Relaxed structures from a DFT study of these cases:
- bis(cyclopentadienyl)cobalt adsorbed on amorphous Al2O3 with 7.2 OH per nm²
- the reaction O-H* + CoCp2 → O-Co(C5H5)* + CpH (CoCp2 = bis(cyclopentadienyl)cobalt) on amorphous Al2O3 with 7.2 OH per nm²

They can include metastable forms and reference structures, such as a clean host or a free molecule. Learned potentials proposed many of the starting structures, and made any amorphous part.

A slab (Al36C5CoH18O61, net moment 3 μB), relaxed in r2SCAN+rVV10 with the first 52 atoms held:
121
Lattice="10.3634 0 0 -0.0736 10.699 0 0 0 32.5" pbc="T T F"
H 0.559 4.656 6
H 9.607 0.713 6.198
H 5.632 10.403 6.731
O 0.467 5.129 6.828
O 9.748 10.666 6.761
H 9.216 6.821 7.071
O 5.081 10.394 7.52
H 5.85 3.325 7.611
H 1.074 0.032 7.696
O 8.667 6.339 7.703
O 9.895 2.857 7.856
O 7.309 9.059 7.923
O 7.394 1.112 8.008
O 5.21 2.731 8.013
O 2.407 3.369 8.13
Al 9.449 4.684 8.081
Al 1.776 5.05 8.104
O 2.843 6.349 8.106
Al 8.641 10.293 8.097
O 1.708 0.529 8.281
Al 1.059 2.227 8.485
Al 5.694 1.061 8.626
O 7.882 4.029 8.639
O 9.609 8.793 8.656
Al 8.473 2.212 8.85
Al 5.698 9.097 8.78
Al 8.071 7.672 8.858
O 3.776 9.044 9.201
Al 3.864 3.176 9.336
O 0.419 4.942 9.326
O 9.387 0.712 9.424
Al 3.141 7.388 9.432
O 4.031 1.361 9.509
O 6.329 7.542 9.528
Al 2.936 10.63 9.5
O 5.972 10.427 9.972
Al 6.879 4.149 10.114
O 0.801 2.328 10.245
O 5.134 4.168 10.174
Al 10.305 8.272 10.16
O 1.593 7.613 10.329
O 9.011 7.104 10.36
O 7.605 2.534 10.503
O 2.728 4.054 10.619
Al 0.226 0.58 10.739
O 4.096 6.629 10.674
Al 0.954 4.024 10.781
O 1.936 10.629 10.955
O 7.274 5.504 11.122
Al 5.875 6.843 11.183
O 9.971 9.604 11.252
Al 4.009 4.947 11.604
Al 5.88 10.12 11.646
Al 8.89 5.946 11.698
O 10.039 4.568 11.92
Al 8.005 1.815 12.088
Al 1.996 7.262 12.08
O 9.716 1.296 12.187
O 6.378 8.46 12.216
O 4.388 10.537 12.514
O 6.858 0.573 12.582
O 2.481 5.636 12.576
O 5.236 5.971 12.619
O 0.277 7.394 12.649
Al 2.56 10.391 12.691
O 4.486 3.59 12.812
Al 10.103 9.099 12.891
O 2.737 8.526 13.071
O 7.634 3.142 13.17
O 2.332 1.405 13.374
O 8.609 5.908 13.515
O 0.88 10.214 13.52
Al 0.362 1.181 13.69
Al 6.019 3.346 13.797
Al 9.629 4.342 13.768
Al 3.515 2.561 13.861
Al 7.088 8.544 13.913
O 8.837 8.564 13.945
Al 5.393 0.239 14.05
O 0.332 2.939 14.062
Al 2.272 5.371 14.311
Al 5.146 6.166 14.321
H 1.194 3.246 14.44
O 5.088 1.918 14.509
O 0.553 5.482 14.543
Al 9.958 7.018 14.456
O 6.502 7.16 14.817
O 6.675 10.038 14.818
O 9.415 0.956 14.909
O 2.643 3.735 14.891
O 6.049 4.731 14.926
O 3.497 6.569 14.878
Al 2.849 8.345 14.95
O 3.95 9.952 14.922
Al 7.652 5.626 15.111
O 0.976 8.033 15.173
O 8.671 4.112 15.341
Al 8.114 0.059 15.801
Al 9.02 2.472 15.932
O 8.867 6.72 15.949
H 3.987 10.027 15.892
H 0.709 8.533 15.955
H 8.606 7.592 16.325
O 7.755 1.533 16.663
O 3.016 8.631 16.701
O 8.638 9.369 16.718
Co 2.015 3.497 16.843
O 0.198 2.672 16.896
H 4.919 3.189 17.101
H 3.846 5.661 17.311
H 2.748 7.959 17.326
H 0.186 2.109 17.676
C 4.056 3.464 17.691
H 8.608 9.485 17.67
C 3.482 4.765 17.793
C 3.285 2.583 18.491
H 3.466 1.526 18.617
C 2.353 4.678 18.657
H 1.702 5.491 18.941
C 2.253 3.334 19.105
H 1.484 2.946 19.757
